Relaxed structures: Tl3TiOF5

One point defect at a time was put into Tl3TiOF5: F vacancy (site 5 of 5); Tl vacancy (site 3 of 3). The perfect cell has 30 atoms. Its lattice was held, and the atoms relaxed.

Tl3TiOF5 (P1), relaxed in LDA (CP2K):
30
Lattice="0.0169 3.6348 -5.5377 0.2635 -6.8513 -5.4346 -8.6933 -5.3269 0.079" pbc="T T T"
Tl -5.614 -6.662 -9.36
F -0.823 -2.81 -8.272
Tl -8.548 -4.878 -7.919
Tl -2.671 -4.822 -7.938
O -4.082 -2.658 -7.46
O -6.898 -7.929 -7.399
F -5.422 -5.003 -7.296
F -8.238 -10.274 -7.235
Ti -5.572 -3.177 -6.756
Ti -8.387 -8.448 -6.695
F -0.19 -1.423 -6.059
F -3.006 -6.694 -5.998
F -6.068 -1.479 -6.04
F -4.278 -9.024 -5.855
F -7.34 -3.809 -5.898
F -1.463 -3.753 -5.916
Tl -5.659 -6.832 -5.376
Tl 0.219 -6.776 -5.394
Tl -2.844 -1.561 -5.437
F -4.817 -3.631 -5.077
F -2.001 1.64 -5.138
F -7.632 -8.902 -5.017
Tl -2.815 -5.026 -3.883
Tl 0 0.245 -3.944
F -3.902 -1.23 -2.776
F -6.717 -6.501 -2.716
Tl -5.75 -3.242 -2.442
O -1.283 -1.021 -1.983
F -2.623 -3.366 -1.819
Ti -2.773 -1.541 -1.279

A neutral Tl vacancy (site 3 of 3) in Tl3TiOF5 (P1), 30-atom cell, spin-polarized, relaxed in HSE06 (our DFT code):
29
Lattice="-0.0407 3.8217 -5.7269 0.2111 -7.2683 -5.6602 -9.0185 -5.638 -0.034" pbc="T T T"
Tl -5.19 -6.781 -10.096
Tl -8.841 -5.342 -8.326
F -5.864 -4.843 -7.941
F -1.209 -2.766 -7.884
O -7.451 -8.363 -7.71
O -4.423 -2.485 -7.575
F -8.813 -10.718 -7.408
F -3.342 -7.357 -6.953
Ti -5.923 -3.252 -6.934
Ti -8.74 -8.93 -6.775
Tl -5.883 -7.106 -6.079
F -7.562 -4.039 -6.097
Tl -2.859 -2.099 -6.103
F -0.1 -1.608 -5.827
F -6.295 -1.796 -5.729
F -4.946 -4.098 -5.518
F -1.493 -3.832 -5.459
F -2.537 1.743 -5.523
F -7.724 -9.478 -5.264
Tl -2.99 -5.677 -4.145
Tl -0.531 0.331 -3.893
F -3.673 -1.78 -3.402
Tl -6.235 -3.28 -2.965
F -7.049 -6.301 -2.46
O -1.284 -1.323 -2.086
F -2.582 -3.727 -1.921
Ti -2.876 -1.82 -1.64
F -4.834 -2.389 -1.022
Tl -0.112 -0.109 -0.071

A neutral Tl vacancy (site 3 of 3) in Tl3TiOF5 (P1), 30-atom cell, spin-polarized, relaxed in PBEsol (our DFT code):
29
Lattice="-0.0015 3.7527 -5.6154 0.244 -7.0764 -5.5122 -8.8608 -5.5063 0.0459" pbc="T T T"
Tl -5.035 -6.591 -9.783
Tl -8.632 -5.231 -8.064
F -5.713 -4.748 -7.759
F -1.178 -2.802 -7.725
O -7.269 -8.119 -7.529
O -4.32 -2.329 -7.401
F -8.528 -10.53 -7.083
F -3.275 -7.083 -6.868
Ti -5.793 -3.144 -6.763
Ti -8.532 -8.714 -6.536
Tl -5.723 -6.903 -5.876
F -7.407 -3.987 -5.892
Tl -2.746 -1.999 -5.859
F -0.11 -1.486 -5.745
Tl -0.124 3.608 -5.578
F -6.22 -1.708 -5.539
F -4.779 -3.964 -5.346
F -2.475 1.83 -5.347
F -1.349 -3.75 -5.226
F -7.457 -9.134 -5.019
Tl -2.915 -5.573 -3.987
Tl -0.423 0.36 -3.775
F -3.608 -1.781 -3.377
Tl -6.127 -3.213 -2.91
F -6.981 -6.159 -2.41
O -1.215 -1.262 -2.031
F -2.518 -3.662 -1.815
Ti -2.828 -1.749 -1.583
F -4.775 -2.299 -0.975

A neutral Tl vacancy (site 3 of 3) in Tl3TiOF5 (P1), 30-atom cell, spin-polarized, relaxed in r2SCAN (our DFT code):
29
Lattice="-0.0003 3.6859 -5.7105 0.2116 -7.0118 -5.6466 -8.9145 -5.4684 0.0084" pbc="T T T"
Tl -5.067 -6.56 -10.001
Tl -8.667 -5.223 -8.27
F -5.753 -4.765 -7.889
F -1.195 -2.726 -7.86
O -7.33 -8.063 -7.678
O -4.368 -2.336 -7.558
F -8.636 -10.466 -7.334
F -3.374 -7.016 -7.048
Ti -5.839 -3.15 -6.905
Ti -8.602 -8.664 -6.713
Tl -5.795 -6.852 -5.973
F -7.441 -3.997 -6.03
Tl -2.794 -1.981 -6.028
F -0.091 -1.497 -5.837
F -6.262 -1.696 -5.708
Tl -0.114 3.607 -5.696
F -4.812 -3.946 -5.485
F -2.533 1.759 -5.475
F -1.395 -3.744 -5.412
F -7.552 -9.182 -5.21
Tl -2.931 -5.532 -4.093
Tl -0.482 0.36 -3.866
F -3.616 -1.788 -3.425
Tl -6.135 -3.251 -2.956
F -7.049 -6.126 -2.457
O -1.247 -1.228 -2.04
F -2.507 -3.65 -1.879
Ti -2.857 -1.734 -1.628
F -4.794 -2.334 -1.029
